Relaxed structures: P-3m1 Er2O2Se(0001) on Fm-3m CaF2(111)

1 cell of Er2O2Se(0001) on 1 of CaF2(111), with [2-1-10] along [10-1]; the film is strained by +1.9% and +1.9% in the plane and −1.3% along its normal. The learned potential PET-MAD placed the film on the substrate, for up to three pairs of terminations. DFT then relaxed up to 6 Å on each side of the interface, with the rest of the substrate held and the rest of the film rigid, and the same atoms of each slab alone.

The strained slab of P-3m1 Er2O2Se(0001) alone (6 Er, 6 O and 3 Se atoms), relaxed in r2SCAN+rVV10:
15
Lattice="3.8374 0 0 -1.9187 3.3233 0 0 0 32" pbc="T T F"
O 3.818 0 6.891
Er 1.899 1.108 7.436
Se -0.02 2.215 9.373
Er 3.818 0 11.313
O 1.899 1.107 11.852
O 1.899 3.323 13.529
Er 1.899 1.107 14.068
Se -0.02 2.215 16.003
Er 1.899 3.323 17.937
O 1.899 1.107 18.476
O 1.899 3.323 20.154
Er 1.895 1.105 20.726
Se -0.021 2.216 22.712
Er 1.897 3.321 24.699
O 1.899 1.107 25.256
